Relaxed surfaces of In2ZnGeN4 (I-42m)

Miller indices refer to the conventional cell with roughly a = 4.7 Å, c = 9.6 Å. A slab's termination, or an adsorbate's site, needn't be the most stable one. Unless it was free, the lattice is the bulk crystal's, which may come from another functional.

A (110) slab (4 Ge, 8 In, 16 N and 4 Zn atoms), relaxed in r2SCAN with the first 16 atoms held:
32
Lattice="5.7848 0 0 -1.8449 5.4827 0 0 0 26.2779" pbc="T T F"
N 2.812 2.136 10.546
In 2.892 0 10.669
In -0.922 2.741 10.669
N -1.003 4.878 10.791
Ge 0 0 12.356
N 0.071 1.876 12.356
Zn 1.97 2.741 12.356
N 2.184 4.817 12.356
N -1.003 4.878 13.921
In 2.892 0 14.044
In -0.922 2.741 14.044
N 2.812 2.136 14.167
Zn 0 0 15.732
N 0.214 2.076 15.732
Ge 1.97 2.741 15.732
N 2.041 4.618 15.732
N -1.068 4.924 7.12
In 2.699 0.06 7.406
N 2.835 2.119 7.45
In 4.744 2.905 7.406
Zn 5.779 0.004 8.932
N 0.214 2.067 8.94
N 2.048 4.621 8.94
Ge 1.974 2.739 8.965
N 2.836 2.119 17.275
In 2.908 0.005 17.484
In 4.862 2.725 17.484
N -0.952 4.841 17.532
Ge 5.616 0.121 18.831
Zn 1.798 2.865 18.88
N 0.137 1.853 19.155
N 2.227 4.762 19.155

A (102) slab (7 Ge, 14 In, 28 N and 7 Zn atoms), relaxed in r2SCAN:
56
Lattice="4.774 0 0 0 13.3955 0 0 0 24.7029" pbc="T T F"
N 3.662 1.595 7.141
N 3.614 5.196 7.329
N 3.814 8.213 7.343
In 4.596 3.372 7.424
N 3.42 11.756 7.418
In 4.638 10.119 7.485
Zn 4.546 13.355 7.555
Ge 4.582 6.63 7.663
In 2.417 1.642 8.879
N 1.186 6.607 8.881
N 1.3 13.203 8.945
Zn 2.388 4.946 9.013
In 2.387 8.364 8.977
N 1.31 10.177 9.029
Ge 2.414 11.706 8.963
N 1.144 3.359 9.145
N 3.523 11.636 10.512
N 3.707 4.81 10.644
N 3.663 1.788 10.698
Ge 0.029 3.273 10.675
In 0.029 6.633 10.749
Zn 0.013 10.007 10.683
In 0.021 13.371 10.671
N 3.519 8.343 10.823
N 1.128 3.227 12.197
N 1.327 9.811 12.283
In 2.422 11.669 12.341
Zn 2.424 1.593 12.351
In 2.422 4.913 12.362
N 1.327 6.771 12.419
Ge 2.425 8.291 12.351
N 1.128 13.356 12.506
N 3.519 8.24 13.88
N 3.663 1.399 14.005
In 0.021 3.212 14.031
Zn 0.013 6.576 14.02
In 0.029 9.949 13.954
Ge 0.029 13.31 14.028
N 3.707 11.772 14.059
N 3.523 4.947 14.19
N 1.144 13.223 15.558
Ge 2.414 4.876 15.74
N 1.31 6.405 15.674
In 2.387 8.219 15.726
Zn 2.388 11.636 15.69
In 2.417 1.545 15.824
N 1.3 3.379 15.758
N 1.186 9.976 15.822
Ge 4.582 9.952 17.04
Zn 4.546 3.228 17.148
In 4.638 6.464 17.218
N 3.42 4.826 17.285
In 4.596 13.211 17.279
N 3.814 8.37 17.36
N 3.614 11.387 17.374
N 3.662 1.592 17.562

A (101) slab (6 Ge, 12 In, 24 N and 6 Zn atoms), relaxed in r2SCAN:
48
Lattice="4.774 0 0 0 10.5387 0 0 0 27.1083" pbc="T T F"
N 0.603 3.357 7.729
N 3.484 9.061 7.751
Zn 0.096 10.284 7.793
In 2.336 2.466 8.276
In 4.624 7.367 8.317
N 1.494 0.452 8.806
N 3.744 5.608 8.825
Ge 4.77 4.135 9.256
Ge 2.486 9.463 9.294
N 1.332 8.043 9.73
N 3.589 2.792 9.944
In 2.37 6.23 10.308
In 0.035 1.113 10.377
N 1.128 4.564 10.746
N 3.582 9.903 10.757
Zn 0.032 8.372 11.421
Zn 2.373 3.114 11.524
N 3.501 6.875 12.044
N 1.116 1.59 12.148
In 4.768 5.187 12.445
In 2.433 10.478 12.491
N 1.303 8.73 13
N 3.684 3.454 13.098
Ge 2.403 7.291 13.502
Ge 0.016 2.03 13.606
N 1.297 5.866 14.011
N 3.69 0.591 14.108
In 0.046 9.381 14.617
In 2.381 4.133 14.663
N 3.503 7.73 14.96
N 1.114 2.445 15.065
Zn 4.76 6.206 15.584
Zn 2.419 0.948 15.687
N 3.515 4.756 16.362
N 1.195 9.955 16.351
In 2.422 8.208 16.731
In 4.757 3.09 16.801
N 1.202 6.528 17.164
N 3.719 1.277 17.378
Ge 0.099 10.396 17.814
Ge 2.383 5.185 17.853
N 1.357 3.712 18.284
N 3.881 8.868 18.303
In 2.237 1.953 18.792
In 4.723 6.855 18.832
Zn 2.483 9.575 19.316
N 1.097 0.26 19.357
N 2.99 5.963 19.38

A (100) slab (10 Ge, 20 In, 40 N and 10 Zn atoms), relaxed in r2SCAN with the first 24 atoms held:
80
Lattice="9.3954 0 0 0 9.5481 0 0 0 26.2751" pbc="T T F"
N 1.037 1.28 11.944
N 8.358 3.494 11.944
N 1.037 6.054 11.944
N 8.358 8.268 11.944
N 5.735 1.107 12.118
N 3.661 3.667 12.118
N 5.735 5.881 12.118
N 3.661 8.441 12.118
Zn 0 0 13.224
Ge 4.698 0 13.224
In 2.349 2.387 13.224
In 7.047 2.387 13.224
Zn 0 4.774 13.224
Ge 4.698 4.774 13.224
In 2.349 7.161 13.224
In 7.047 7.161 13.224
N 3.661 1.107 14.331
N 5.735 3.667 14.331
N 3.661 5.881 14.331
N 5.735 8.441 14.331
N 8.358 1.28 14.505
N 1.037 3.494 14.505
N 8.358 6.054 14.505
N 1.037 8.268 14.505
N 7.607 4.11 5.252
N 7.715 3.693 6.257
N 3.69 3.816 7.286
N 5.836 0.676 7.361
N 1.894 0.297 7.633
N 2.774 9.004 7.723
In 7.145 8.416 7.752
In 2.011 6.811 8.173
In 2.487 2.437 8.271
In 6.751 2.201 8.405
Ge 4.608 0.111 8.59
Zn 0.046 9.402 8.648
Ge 4.44 4.573 8.665
Zn 0.198 5.018 8.835
N 5.631 8.365 9.482
N 8.334 1.3 9.636
N 1.048 3.41 9.648
N 5.81 3.693 9.553
N 3.656 5.964 9.553
N 3.666 1.258 9.687
N 8.319 6.148 9.718
N 1.098 8.182 9.778
Ge 9.381 2.376 10.825
In 2.336 4.781 10.841
In 7.089 4.86 10.805
Zn 4.714 7.149 10.809
Ge 9.373 7.151 10.84
In 2.357 9.538 10.842
In 6.992 9.465 10.806
Zn 4.709 2.406 10.937
In 2.352 0.063 15.635
Ge 0.006 2.386 15.596
Zn 4.639 2.371 15.622
In 2.428 4.681 15.627
In 6.967 4.87 15.626
Zn 4.756 7.176 15.617
Ge 9.389 7.161 15.596
In 7.043 9.484 15.634
N 8.293 3.454 16.678
N 1.103 6.096 16.68
N 1.083 1.404 16.758
N 8.313 8.144 16.758
N 5.747 1.058 16.933
N 3.648 8.49 16.932
N 3.679 3.531 16.954
N 5.715 6.018 16.952
Zn 0 0 17.246
Zn 0 4.774 17.703
In 6.8 2.57 17.961
Ge 4.698 4.775 17.961
In 2.596 6.979 17.961
Ge 4.703 9.542 18.091
In 2.149 3.603 18.72
In 7.247 5.948 18.719
N 6.024 4.093 19.048
N 3.373 5.456 19.049

A (110) slab (8 Ge, 16 In, 32 N and 8 Zn atoms), relaxed in r2SCAN:
64
Lattice="6.7515 0 0 0 9.3954 0 0 0 27.843" pbc="T T F"
N 1.578 5.6 7.209
N 5.174 5.6 7.209
Ge 0 4.803 7.371
Zn 3.376 4.92 7.431
N 0 3.041 7.909
In 1.719 7.224 8.645
In 5.032 7.224 8.645
N 3.376 8.474 8.778
In 1.673 2.297 8.875
In 5.078 2.297 8.875
N 3.376 3.548 8.982
N 0 8.339 9.054
N 1.55 1.051 10.548
N 5.201 1.051 10.548
N 1.805 5.727 10.456
N 4.947 5.727 10.456
Zn 3.376 9.338 10.519
Ge 0 9.357 10.543
Ge 3.376 4.697 10.552
Zn 0 4.934 10.793
N 3.376 3.664 12.112
In 1.697 7.065 12.17
In 5.054 7.065 12.17
N 0 8.379 12.157
In 1.691 2.357 12.252
In 5.061 2.357 12.252
N 0 3.671 12.374
N 3.376 8.373 12.364
Zn 0 0.012 13.935
Ge 3.376 0.023 13.908
N 1.81 1.062 13.948
N 4.941 1.062 13.948
Ge 0 4.721 13.935
Zn 3.376 4.709 13.908
N 1.566 5.76 13.895
N 5.186 5.76 13.895
N 0 3.675 15.479
N 3.376 8.369 15.469
In 1.685 7.054 15.591
In 5.067 7.054 15.591
In 1.678 2.368 15.673
In 5.073 2.368 15.673
N 3.376 3.681 15.686
N 0 8.361 15.731
Zn 3.376 0.237 17.05
Zn 0 4.64 17.324
Ge 3.376 4.659 17.3
N 1.825 5.749 17.295
N 4.926 5.749 17.295
Ge 0 9.394 17.291
N 1.571 1.03 17.387
N 5.181 1.03 17.387
N 3.376 3.641 18.789
N 0 8.246 18.861
In 1.702 6.994 18.968
In 5.049 6.994 18.968
N 0 3.777 19.065
In 1.657 2.526 19.198
In 5.095 2.526 19.198
N 3.376 7.738 19.934
Zn 0 0.222 20.412
Ge 3.376 0.106 20.472
N 1.798 0.902 20.634
N 4.953 0.902 20.634
